Relaxed structures from a DFT study of interstitial C at the asymmetric 52.2° grain boundary (3 -4 0)/(2 -11 10) (Σ75) in bcc Mo

They can include metastable forms and reference structures, such as a clean host or a free molecule. Learned potentials proposed many of the starting structures, and made any amorphous part.

The boundary with its guest (C2Mo294), relaxed in r2SCAN:
296
Lattice="9.4523 0 -0.007 -3.1508 15.7539 0.0056 3.7342 0.4447 31.3857" pbc="T T T"
Mo -1.575 7.877 0
Mo 4.701 7.883 0.008
Mo 0.026 5.696 0.307
Mo 3.18 5.698 0.305
Mo 6.321 5.7 0.308
Mo 1.613 3.488 0.606
Mo 4.761 3.491 0.608
Mo 7.91 3.487 0.615
Mo 0.013 1.254 0.927
Mo 3.163 1.26 0.915
Mo 6.317 1.26 0.925
Mo -1.598 14.803 1.262
Mo 1.556 14.797 1.266
Mo 4.703 14.804 1.27
Mo -0.04 12.595 1.589
Mo 3.104 12.593 1.601
Mo 6.257 12.623 1.56
Mo -1.596 10.381 1.896
Mo 1.537 10.369 1.921
Mo 4.671 10.379 1.898
Mo 0.001 8.174 2.243
Mo 6.296 8.184 2.246
Mo 3.157 8.171 2.252
Mo 7.913 6.016 2.547
Mo 1.619 6.006 2.551
Mo 4.766 6.006 2.554
Mo 0.062 3.819 2.791
Mo 3.208 3.813 2.795
Mo 6.359 3.824 2.792
Mo 1.604 1.562 3.083
Mo 4.767 1.563 3.061
Mo 7.913 1.563 3.084
Mo -0.053 15.101 3.468
Mo 3.1 15.096 3.493
Mo 6.238 15.103 3.5
Mo 1.491 12.92 3.787
Mo -1.642 12.964 3.788
Mo 4.628 12.975 3.812
Mo 6.236 10.814 3.93
Mo -0.071 10.712 4.09
Mo 3.074 10.69 4.103
Mo 1.618 8.455 4.493
Mo 7.822 8.492 4.518
Mo 4.782 8.448 4.564
Mo 6.383 6.249 4.832
Mo 0.097 6.255 4.788
Mo 3.235 6.262 4.848
Mo 1.711 4.101 5.002
Mo 4.855 4.083 4.997
Mo 8.008 4.11 4.981
Mo 3.273 1.868 5.129
Mo 6.415 1.876 5.137
Mo 9.551 1.889 5.151
C 6.24 9.552 5.631
Mo 1.401 15.389 5.689
Mo -1.8 15.359 5.812
Mo 4.514 15.385 5.998
Mo 4.6 10.98 6.147
Mo 6.052 13.247 6.073
Mo -0.206 13.298 6.069
Mo 2.914 13.254 6.098
Mo 1.416 11.045 6.208
Mo 7.642 11.04 6.18
Mo -0.015 8.712 6.55
Mo 3.296 8.755 6.835
Mo 8.096 6.443 7.128
Mo 1.889 1.859 7.172
Mo 5.099 1.868 7.21
Mo 3.392 4.122 7.208
Mo 6.588 4.231 7.195
Mo 0.345 4.36 7.245
Mo 4.89 6.356 7.2
Mo 1.808 6.595 7.204
Mo 8.26 2.14 7.278
Mo 6.435 8.486 7.415
Mo 1.491 9.503 8.428
Mo 8.329 10.289 8.434
Mo 5.655 11.072 8.442
Mo 3.084 11.7 8.442
Mo 7.298 13.229 8.437
Mo 0.455 12.433 8.46
Mo 4.6 13.944 8.529
Mo 1.968 14.695 8.545
Mo -0.656 15.412 8.69
Mo 9.287 0.303 8.884
Mo 6.58 1.049 9.156
Mo 3.819 1.92 9.345
Mo 1.218 2.717 9.388
Mo 8.038 3.405 9.497
Mo 5.361 4.133 9.477
Mo 2.77 4.943 9.57
Mo 0.128 5.599 9.646
Mo 6.98 6.327 9.631
Mo 4.428 7.132 9.739
Mo 1.843 7.731 10.108
Mo 8.663 8.419 10.107
Mo 6.078 9.227 10.243
Mo 3.522 9.992 10.401
Mo 0.884 10.763 10.605
Mo 7.72 11.485 10.636
Mo 5.099 12.229 10.681
Mo 2.459 12.959 10.75
Mo -0.172 13.706 10.81
Mo 6.648 14.416 10.908
Mo 3.996 15.115 11.04
Mo 1.346 15.852 11.173
Mo 1.836 0.837 11.281
Mo 8.662 1.563 11.393
Mo 6.008 2.311 11.527
Mo 3.378 3.073 11.631
Mo 0.747 3.802 11.724
Mo 7.551 4.53 11.791
Mo 4.954 5.284 11.862
Mo 2.338 5.994 12
Mo 9.152 6.719 12.097
Mo 6.542 7.454 12.187
Mo 3.958 8.2 12.323
Mo 1.328 8.929 12.473
Mo 8.168 9.657 12.558
Mo 5.572 10.411 12.673
Mo 2.968 11.159 12.782
Mo 0.327 11.903 12.887
Mo 7.154 12.634 12.972
Mo 4.523 13.364 13.067
Mo 1.89 14.095 13.168
Mo -0.748 14.828 13.263
Mo 6.063 15.555 13.373
Mo 6.584 0.538 13.485
Mo 3.937 1.269 13.593
Mo 1.301 2.003 13.703
Mo 8.125 2.743 13.801
Mo 5.495 3.479 13.905
Mo 2.876 4.216 14.005
Mo 9.692 4.952 14.105
Mo 7.068 5.684 14.199
Mo 4.46 6.422 14.313
Mo 1.842 7.151 14.434
Mo 8.67 7.887 14.532
Mo 6.06 8.627 14.649
Mo 3.447 9.362 14.755
Mo 0.83 10.103 14.868
Mo 7.659 10.838 14.975
Mo 5.036 11.577 15.077
Mo 2.411 12.313 15.184
Mo -0.216 13.047 15.286
Mo 6.61 13.781 15.382
Mo 3.976 14.513 15.486
Mo 1.338 15.249 15.588
Mo 11.308 0.226 15.687
Mo 8.674 0.956 15.801
Mo 6.037 1.692 15.903
Mo 3.402 2.424 16.006
Mo 10.228 3.158 16.102
Mo 7.602 3.892 16.205
Mo 4.977 4.629 16.312
Mo 2.353 5.367 16.413
Mo 9.183 6.102 16.52
Mo 6.565 6.843 16.633
Mo 3.953 7.578 16.739
Mo 1.342 8.318 16.856
Mo 8.17 9.054 16.955
Mo 5.552 9.783 17.075
Mo 2.944 10.521 17.189
Mo 0.32 11.253 17.283
Mo 7.137 11.989 17.384
Mo 4.517 12.726 17.484
Mo 1.887 13.462 17.587
Mo 8.711 14.202 17.686
Mo 6.076 14.936 17.796
Mo 3.428 15.667 17.903
Mo 3.949 0.65 18.016
Mo 10.761 1.377 18.125
Mo 8.122 2.11 18.22
Mo 5.489 2.841 18.321
Mo 2.858 3.571 18.417
Mo 9.685 4.302 18.502
Mo 7.044 5.046 18.606
Mo 4.441 5.794 18.715
Mo 1.845 6.548 18.831
Mo 8.684 7.276 18.915
Mo 6.055 8.005 19.066
Mo 3.47 8.751 19.201
Mo 0.86 9.486 19.291
Mo 7.675 10.211 19.388
Mo 5.058 10.921 19.526
Mo 2.462 11.675 19.597
Mo 9.265 12.403 19.665
Mo 6.634 13.132 19.757
Mo 4.004 13.894 19.862
Mo 1.351 14.642 19.996
Mo 8.177 15.368 20.107
Mo 8.667 0.353 20.215
Mo 6.017 1.09 20.349
Mo 3.364 1.789 20.48
Mo 10.184 2.499 20.578
Mo 7.554 3.246 20.638
Mo 4.913 3.977 20.707
Mo 2.292 4.72 20.752
Mo 9.129 5.442 20.784
Mo 6.49 6.213 20.987
Mo 3.934 6.978 21.145
Mo 1.349 7.786 21.281
Mo 8.169 8.474 21.281
Mo 5.585 9.073 21.65
Mo 9.884 10.606 21.742
Mo 3.032 9.878 21.758
Mo 7.242 11.262 21.819
Mo 4.651 12.072 21.911
Mo 1.974 12.8 21.891
Mo 8.795 13.488 22
Mo 6.193 14.285 22.044
Mo 3.433 15.156 22.233
Mo 0.726 15.902 22.504
Mo 10.668 0.793 22.698
Mo 8.045 1.51 22.844
Mo 5.413 2.261 22.86
Mo 9.557 3.772 22.928
Mo 6.929 4.505 22.947
Mo 4.358 5.133 22.947
Mo 2.714 2.976 22.952
Mo 1.683 5.916 22.954
Mo 8.521 6.702 22.96
Mo 3.578 7.719 23.973
Mo 9.667 11.845 24.143
Mo 1.753 14.065 24.11
Mo 8.204 9.61 24.184
Mo 5.123 9.849 24.188
Mo 3.425 11.974 24.194
Mo 6.62 12.083 24.18
Mo 4.913 14.337 24.178
Mo 8.123 14.346 24.217
Mo 1.917 9.762 24.261
Mo 6.716 7.45 24.553
Mo 10.028 7.493 24.839
Mo 2.37 5.165 25.208
Mo 5.413 5.225 25.242
Mo 8.597 5.16 25.181
Mo 10.218 2.907 25.319
Mo 3.96 2.958 25.316
Mo 7.099 2.951 25.291
Mo 5.498 0.82 25.39
Mo 11.813 0.846 25.576
Mo 8.611 0.816 25.699
C 3.796 6.646 25.753
Mo 0.461 14.316 26.237
Mo 3.598 14.329 26.252
Mo 6.739 14.337 26.26
Mo 2.004 12.095 26.408
Mo 5.158 12.122 26.392
Mo 8.301 12.104 26.386
Mo 6.777 9.943 26.541
Mo 9.916 9.95 26.6
Mo 3.629 9.956 26.556
Mo 5.231 7.757 26.824
Mo 2.19 7.713 26.87
Mo 8.395 7.75 26.895
Mo 6.938 5.515 27.285
Mo 10.084 5.493 27.299
Mo 3.777 5.391 27.458
Mo 5.385 3.23 27.576
Mo 11.654 3.241 27.601
Mo 8.522 3.285 27.601
Mo 3.774 1.102 27.888
Mo 6.913 1.109 27.895
Mo 10.065 1.104 27.92
Mo 2.099 14.642 28.304
Mo 5.246 14.642 28.327
Mo 8.408 14.643 28.306
Mo 3.654 12.381 28.596
Mo 6.804 12.392 28.594
Mo 9.951 12.386 28.597
Mo 2.099 10.189 28.841
Mo 5.246 10.199 28.834
Mo 8.393 10.199 28.837
Mo 3.716 8.021 29.142
Mo 6.855 8.034 29.136
Mo 10.012 8.031 29.146
Mo 5.341 5.826 29.49
Mo 8.475 5.836 29.467
Mo 11.608 5.824 29.493
Mo 3.756 3.582 29.828
Mo 6.908 3.612 29.788
Mo 10.053 3.61 29.799
Mo 5.309 1.401 30.118
Mo 8.456 1.408 30.123
Mo 11.611 1.402 30.126
Mo 3.695 14.945 30.463
Mo 6.849 14.945 30.473
Mo 9.999 14.951 30.462
Mo 2.102 12.718 30.773
Mo 5.251 12.714 30.781
Mo 8.4 12.717 30.782
Mo 3.691 10.505 31.08
Mo 6.833 10.507 31.083
Mo 9.986 10.51 31.082
Mo 5.312 8.323 31.381
